Relaxed surfaces of Sc3SnO (Pm-3m)

Miller indices refer to the conventional cell with roughly a = 4.5 Å. A slab's termination, or an adsorbate's site, needn't be the most stable one. Unless it was free, the lattice is the bulk crystal's, which may come from another functional.

A (100) slab (4 O, 12 Sc and 4 Sn atoms), relaxed in r2SCAN+rVV10 with the first 10 atoms held:
20
Lattice="4.4184 0 0 0 4.4184 0 0 0 30.3645" pbc="T T F"
Sn 0 0 11.868
Sc 2.209 2.209 11.868
Sc 2.209 0 14.078
Sc 0 2.209 14.078
O 2.209 2.209 14.078
Sn 0 0 16.287
Sc 2.209 2.209 16.287
Sc 2.209 0 18.496
Sc 0 2.209 18.496
O 2.209 2.209 18.496
Sc 2.209 2.209 7.442
Sn 0 0 7.484
O 2.209 2.209 9.628
Sc 2.209 0 9.677
Sc 0 2.209 9.677
Sc 2.209 2.209 20.7
Sn 0 0 20.76
Sc 2.209 0 22.929
Sc 0 2.209 22.929
O 2.209 2.209 22.987

A (111) slab (6 O, 18 Sc and 6 Sn atoms), relaxed in r2SCAN+rVV10 with the first 10 atoms held:
30
Lattice="6.2486 0 0 3.1243 5.4115 0 0 0 28.9304" pbc="T T F"
Sn 0 0 12.552
Sc 3.124 0 12.552
Sc 1.562 2.706 12.552
Sc 4.686 2.706 12.552
O 3.124 1.804 13.827
Sc 1.562 0.902 15.103
Sc 4.686 0.902 15.103
Sc 3.124 3.608 15.103
Sn 6.249 3.608 15.103
O 0 0 16.378
Sc 1.519 0.877 7.402
Sc 4.73 0.877 7.402
Sn 6.249 3.608 7.388
Sc 3.124 3.658 7.402
O 0 0 8.75
Sn 3.124 1.804 9.909
Sc 6.249 1.808 10.016
Sc 4.69 4.508 10.016
Sc 7.807 4.508 10.016
O 6.249 3.608 11.291
Sc 6.249 1.811 17.643
Sc 4.693 4.506 17.643
Sc 7.804 4.506 17.643
Sn 3.124 1.804 17.692
O 6.249 3.608 18.976
Sn 0 0 20.206
Sc 4.709 2.719 20.315
Sc 7.788 2.719 20.315
Sc 6.249 5.385 20.315
O 3.124 1.804 21.093

A (311) slab (8 O, 24 Sc and 8 Sn atoms), relaxed in r2SCAN+rVV10 with the first 14 atoms held:
40
Lattice="6.2486 0 0 3.1243 10.3621 0 0 0 25.5577" pbc="T T F"
Sc 1.562 4.239 11.447
Sc 4.686 4.239 11.447
Sc 3.124 9.42 11.447
Sn 6.249 9.42 11.447
O 3.124 2.826 12.113
Sc 1.562 1.413 12.779
Sc 4.686 1.413 12.779
Sn 3.124 6.594 12.779
Sc 6.249 6.594 12.779
O 0 0 13.445
Sc 3.124 3.768 14.111
Sn 6.249 3.768 14.111
Sc 4.686 8.949 14.111
Sc 7.811 8.949 14.111
Sc 3.124 7.374 7.534
Sn 6.249 7.498 7.513
O 3.124 0.697 8.476
Sc 4.678 9.854 8.67
Sc 7.819 9.854 8.67
Sc 6.249 4.708 8.77
Sn 3.124 4.776 8.834
O 3.124 8.455 9.423
Sc 3.124 2.008 9.959
Sn 6.249 1.869 10.097
Sc 4.701 7.079 10.192
Sc 7.796 7.079 10.192
O 6.249 5.604 10.746
O 6.249 7.548 14.855
Sc 6.249 0.984 15.396
Sn 3.124 0.948 15.47
Sc 4.655 6.139 15.5
Sc 7.842 6.139 15.5
O 3.124 4.737 16.125
Sc 1.572 3.321 16.741
Sc 4.677 3.321 16.741
Sc 6.249 8.41 16.872
Sn 3.124 8.531 16.867
O 6.249 1.982 17.451
Sc 1.568 0.557 17.995
Sc 4.68 0.557 17.995

A (221) slab (14 O, 42 Sc and 14 Sn atoms), relaxed in r2SCAN+rVV10:
70
Lattice="6.2486 0 0 0 18.7458 0 0 0 25.2097" pbc="T T F"
Sc 0 17.963 7.391
Sn 3.124 17.657 7.481
Sc 1.608 15.144 8.142
Sc 4.641 15.144 8.142
Sc 1.482 5.766 8.287
Sc 4.767 5.766 8.287
O 0 1.017 8.367
O 3.124 10.477 8.523
Sc 0 3.095 8.817
Sn 0 12.527 8.801
Sc 3.124 12.462 8.813
Sn 3.124 3.234 8.924
Sc 1.538 9.775 9.49
Sc 4.711 9.775 9.49
Sc 1.621 0.582 9.638
Sc 4.628 0.582 9.638
O 3.124 14.565 9.62
O 0 5.152 9.753
Sn 0 16.669 10.272
Sn 3.124 7.242 10.43
Sc 3.124 16.669 10.441
Sc 0 7.236 10.58
O 0 9.383 11.021
O 3.124 0.022 11.142
Sc 1.565 14.072 11.096
Sc 4.683 14.072 11.096
Sc 1.56 4.647 11.203
Sc 4.689 4.647 11.203
Sc 0 11.449 11.772
Sn 3.124 11.444 11.778
Sn 0 2.073 11.868
Sc 3.124 2.08 11.919
O 0 13.536 12.539
Sc 1.562 8.852 12.605
Sc 4.686 8.852 12.605
Sc 1.562 18.225 12.605
Sc 4.686 18.225 12.605
O 3.124 4.168 12.67
Sc 0 15.625 13.291
Sn 3.124 15.631 13.341
Sn 0 6.261 13.431
Sc 3.124 6.256 13.437
Sc 1.565 13.058 14.006
Sc 4.684 13.058 14.006
Sc 1.559 3.633 14.113
Sc 4.69 3.633 14.113
O 0 17.683 14.067
O 3.124 8.321 14.189
Sc 3.124 10.468 14.629
Sc 0 1.036 14.769
Sn 0 10.462 14.779
Sn 3.124 1.035 14.937
O 3.124 12.552 15.457
O 0 3.139 15.59
Sc 1.504 17.123 15.572
Sc 4.745 17.123 15.572
Sc 1.586 7.929 15.72
Sc 4.662 7.929 15.72
Sn 0 14.471 16.286
Sc 0 5.243 16.397
Sn 3.124 5.177 16.409
Sc 3.124 14.61 16.392
O 0 7.227 16.687
O 3.124 16.688 16.842
Sc 1.643 11.938 16.923
Sc 4.606 11.938 16.923
Sc 1.517 2.561 17.068
Sc 4.732 2.561 17.068
Sn 0 0.047 17.728
Sc 3.124 18.487 17.819

A (311) slab (8 O, 24 Sc and 8 Sn atoms), relaxed in r2SCAN+rVV10 with the first 15 atoms held:
40
Lattice="6.2486 0 0 3.1243 10.3621 0 0 0 26.2238" pbc="T T F"
Sc 1.562 4.239 11.447
Sc 4.686 4.239 11.447
Sc 3.124 9.42 11.447
Sn 6.249 9.42 11.447
O 3.124 2.826 12.113
Sc 1.562 1.413 12.779
Sc 4.686 1.413 12.779
Sn 3.124 6.594 12.779
Sc 6.249 6.594 12.779
O 0 0 13.445
Sc 3.124 3.768 14.111
Sn 6.249 3.768 14.111
Sc 4.686 8.949 14.111
Sc 7.811 8.949 14.111
O 6.249 7.536 14.777
Sn 6.249 7.57 7.52
Sc 3.124 7.369 7.555
Sc 4.666 9.839 8.74
Sc 7.831 9.839 8.74
Sc 6.249 4.728 8.761
Sn 3.124 4.757 8.833
O 3.124 8.44 9.461
Sc 3.124 2.013 10.017
Sn 6.249 1.868 10.052
Sc 4.703 7.075 10.199
Sc 7.794 7.075 10.199
O 6.249 5.598 10.742
Sn 3.124 0.975 15.422
Sc 6.249 0.985 15.38
Sc 4.661 6.127 15.489
Sc 7.836 6.127 15.489
O 3.124 4.738 16.13
Sc 1.57 3.312 16.734
Sc 4.679 3.312 16.734
Sn 3.124 8.514 16.793
Sc 6.249 8.411 16.861
O 6.249 1.924 17.459
Sc 1.559 0.511 18.003
Sc 4.689 0.511 18.003
O 6.249 9.705 18.407

A (310) slab (16 O, 48 Sc and 16 Sn atoms), relaxed in r2SCAN+rVV10:
80
Lattice="8.8369 0 0 0 13.9723 0 0 0 26.0778" pbc="T T F"
Sn 0.014 5.447 7.544
Sc -0.001 12.539 7.572
O 1.935 12.371 7.738
Sc 6.759 3.331 8.248
Sc 6.524 10.426 8.247
Sc 2.093 3.325 8.254
Sc 2.318 10.475 8.266
Sc 0.019 8.357 8.656
Sn 8.828 1.353 8.919
Sn 4.44 1.604 8.905
O 2.208 8.396 8.865
O 6.672 8.376 8.87
Sc 4.423 8.33 8.992
Sc 6.694 6.262 9.346
Sc 2.164 6.267 9.356
Sc 2.417 13.503 9.353
Sc 6.446 13.481 9.438
O 2.232 4.216 10.203
O 6.629 4.217 10.203
Sn 8.785 11.091 10.227
Sn 4.437 11.161 10.218
Sc 4.431 4.273 10.285
Sc 0.012 4.202 10.373
Sc 2.19 8.922 11.032
Sc 6.646 8.918 11.035
Sc 2.228 2.158 11.12
Sc 6.64 2.152 11.116
Sn 0.008 6.996 11.607
Sc 0.017 13.915 11.636
O 2.234 13.95 11.552
O 6.635 13.934 11.594
Sc 4.426 0.022 11.719
Sn 4.425 7.004 11.663
Sc 2.236 11.814 12.12
Sc 6.585 11.808 12.178
Sc 2.225 5.099 12.286
Sc 6.632 5.101 12.293
Sn 0.014 2.747 13.05
Sn 4.433 2.842 13.028
Sc 4.413 9.746 13.019
O 2.206 9.795 13.034
O 6.624 9.766 13.044
Sc 8.832 9.815 13.059
Sc 2.213 0.488 13.785
Sc 6.644 0.49 13.792
Sc 2.166 7.753 13.9
Sc 6.654 7.747 13.958
Sc 0.007 5.567 14.359
Sc 4.435 5.647 14.441
Sn 0.007 12.557 14.415
O 2.217 5.627 14.484
O 6.652 5.611 14.525
Sn 4.426 12.565 14.471
Sc 2.221 3.437 14.962
Sc 6.646 3.431 14.958
Sc 2.228 10.643 15.043
Sc 6.609 10.639 15.046
Sc 4.431 1.387 15.705
Sc 0.012 1.316 15.792
O 2.21 1.372 15.874
O 6.65 1.373 15.875
Sn 0.018 8.401 15.86
Sn 4.366 8.47 15.851
Sc 2.028 6.081 16.64
Sc 6.835 6.059 16.725
Sc 2.276 13.299 16.732
Sc 6.582 13.294 16.722
Sc 0.004 11.232 17.086
Sn 0.022 3.985 17.173
Sn 4.41 4.236 17.159
O 2.254 11.185 17.207
O 6.627 11.165 17.213
Sc 4.437 11.204 17.422
Sc 2.34 2.258 17.83
Sc 6.511 2.264 17.824
Sc 2.105 9.135 17.831
Sc 6.736 9.086 17.812
O 6.353 7.191 18.34
Sn 4.433 0.142 18.534
Sc 4.418 7.022 18.506

A (211) slab (12 O, 36 Sc and 12 Sn atoms), relaxed in r2SCAN+rVV10:
60
Lattice="6.2486 0 0 0 15.3059 0 0 0 25.7229" pbc="T T F"
Sc 1.515 15.3 7.505
Sc 4.734 15.3 7.505
Sn 0 2.517 8.336
Sc 3.124 2.575 8.339
Sn 0 10.359 8.333
Sc 3.124 10.133 8.423
O 0 14.071 8.491
O 0 6.217 8.681
Sc 1.574 5.101 9.157
Sc 4.675 5.101 9.157
Sc 1.548 12.749 9.249
Sc 4.7 12.749 9.249
Sc 0 7.808 9.859
Sn 3.124 0.031 10.15
O 3.124 3.835 10.133
Sn 3.124 7.669 10.101
O 3.124 11.455 10.11
Sc 0 0.039 10.253
Sc 1.563 2.57 11.113
Sc 4.686 2.57 11.113
Sc 1.553 10.252 11.098
Sc 4.695 10.252 11.098
O 0 8.892 11.844
Sn 0 5.076 11.924
Sc 3.124 5.132 11.92
O 0 1.266 12.023
Sn 0 12.762 11.981
Sc 3.124 12.811 11.951
Sc 1.547 7.64 12.772
Sc 4.702 7.64 12.772
Sc 1.577 0.013 12.951
Sc 4.671 0.013 12.951
O 3.124 6.387 13.7
Sn 3.124 10.197 13.742
Sc 0 2.521 13.802
Sn 3.124 2.577 13.799
Sc 0 10.148 13.772
O 3.124 14.067 13.879
Sc 1.561 5.083 14.61
Sc 4.687 5.083 14.61
Sc 1.571 12.707 14.625
Sc 4.678 12.707 14.625
Sc 3.124 7.614 15.47
O 0 3.818 15.59
Sn 0 7.622 15.573
O 0 11.504 15.613
Sn 0 15.29 15.622
Sc 3.124 15.151 15.864
Sc 1.576 10.209 16.474
Sc 4.673 10.209 16.474
Sc 1.551 2.552 16.566
Sc 4.698 2.552 16.566
O 3.124 1.436 17.042
O 3.124 8.888 17.232
Sc 0 12.825 17.3
Sc 0 5.078 17.384
Sn 3.124 5.136 17.387
Sn 3.124 12.6 17.39
Sc 1.609 7.659 18.218
Sc 4.639 7.659 18.218

A (211) slab (6 O, 18 Sc and 6 Sn atoms), relaxed in r2SCAN+rVV10 with the first 10 atoms held:
30
Lattice="6.2486 0 0 0 7.6529 0 0 0 24.821" pbc="T T F"
O 0 1.275 11.058
Sn 0 5.102 11.058
Sc 3.124 5.102 11.058
Sc 1.562 0 11.96
Sc 4.686 0 11.96
Sc 0 2.551 12.861
Sn 3.124 2.551 12.861
O 3.124 6.377 12.861
Sc 1.562 5.102 13.763
Sc 4.686 5.102 13.763
Sc 3.124 2.461 7.538
Sn 0 2.636 7.487
O 0 6.234 7.862
Sc 1.575 5.092 8.257
Sc 4.674 5.092 8.257
Sc 0 0.128 9.088
O 3.124 3.812 9.225
Sn 3.124 0.009 9.267
Sc 1.562 2.584 10.223
Sc 4.687 2.584 10.223
Sc 3.124 0.014 14.614
O 0 3.845 14.717
Sn 0 7.634 14.717
Sc 1.596 2.57 15.582
Sc 4.653 2.57 15.582
O 3.124 1.284 16.435
Sn 3.124 5.128 16.542
Sc 0 5.018 16.569
Sc 1.583 7.646 17.295
Sc 4.666 7.646 17.295
